Relaxed crystal structures

Hf2Ir2BiAs (P-4m2), relaxed in r2SCAN+rVV10:
{"group": "P-4m2", "cell": {"a": 4.411, "c": 6.252}, "sites": [["As", "1a", 0, 0, 0], ["Hf", "1b", 0.5, 0.5, 0], ["Bi", "1c", 0.5, 0.5, 0.5], ["Hf", "1d", 0, 0, 0.5], ["Ir", "2g", 0, 0.5, 0.238]]}

HfI2 (P21/m), relaxed in r2SCAN+rVV10:
{"group": "P2_1/m", "cell": {"a": 6.779, "b": 3.69, "c": 7.695, "beta": 94.62}, "sites": [["Hf", "2e", 0.1832, 0.25, 1.0057], ["I", "2e", 0.8894, 0.25, 0.7107], ["I", "2e", 0.5971, 0.25, 0.2112]]}

Hf2Ir2GeTe (P-4m2), relaxed in PBE:
{"group": "P-4m2", "cell": {"a": 4.43, "c": 6.231}, "sites": [["Ge", "1a", 0, 0, 0], ["Hf", "1b", 0.5, 0.5, 0], ["Te", "1c", 0.5, 0.5, 0.5], ["Hf", "1d", 0, 0, 0.5], ["Ir", "2g", 0, 0.5, 0.2487]]}

Hf2RuPtAs2 (P-4m2), relaxed in PBE:
{"group": "P-4m2", "cell": {"a": 4.323, "c": 6.204}, "sites": [["Ru", "1a", 0, 0, 0], ["Pt", "1c", 0.5, 0.5, 0.5], ["As", "2g", 0, 0.5, 0.234], ["Hf", "2g", 0, 0.5, 0.7521]]}

Hf2Ru3Sb2 (R3m), relaxed in PBE:
{"group": "R3m", "cell": {"a": 4.511, "c": 21.985}, "sites": [["Hf", "3a", 0, 0, 0], ["Hf", "3a", 0, 0, 0.5073], ["Ru", "3a", 0, 0, 0.1261], ["Ru", "3a", 0, 0, 0.6318], ["Ru", "3a", 0, 0, 0.3804], ["Sb", "3a", 0, 0, 0.2505], ["Sb", "3a", 0, 0, 0.7591]]}

Hf2Ir2GeSe (P-4m2), relaxed in r2SCAN+rVV10:
{"group": "P-4m2", "cell": {"a": 4.332, "c": 6.06}, "sites": [["Ge", "1a", 0, 0, 0], ["Hf", "1b", 0.5, 0.5, 0], ["Se", "1c", 0.5, 0.5, 0.5], ["Hf", "1d", 0, 0, 0.5], ["Ir", "2g", 0, 0.5, 0.2503]]}

HfIrAs (P63mc), relaxed in PBE:
{"group": "P6_3mc", "cell": {"a": 4.276, "c": 6.738}, "sites": [["Hf", "2a", 0, 0, 0], ["Ir", "2b", "1/3", "2/3", 0.1645], ["As", "2b", "1/3", "2/3", 0.773]]}

Hf2Ru3As2 (R3m), relaxed in r2SCAN+rVV10:
{"group": "R3m", "cell": {"a": 4.323, "c": 21.18}, "sites": [["Hf", "3a", 0, 0, 0], ["Hf", "3a", 0, 0, 0.5106], ["Ru", "3a", 0, 0, 0.1275], ["Ru", "3a", 0, 0, 0.6342], ["Ru", "3a", 0, 0, 0.3836], ["As", "3a", 0, 0, 0.2511], ["As", "3a", 0, 0, 0.7619]]}

Hf2Pd (I4/mmm), relaxed in r2SCAN+rVV10:
{"group": "I4/mmm", "cell": {"a": 3.259, "c": 10.759}, "sites": [["Pd", "2a", 0, 0, 0], ["Hf", "4e", 0, 0, 0.342]]}
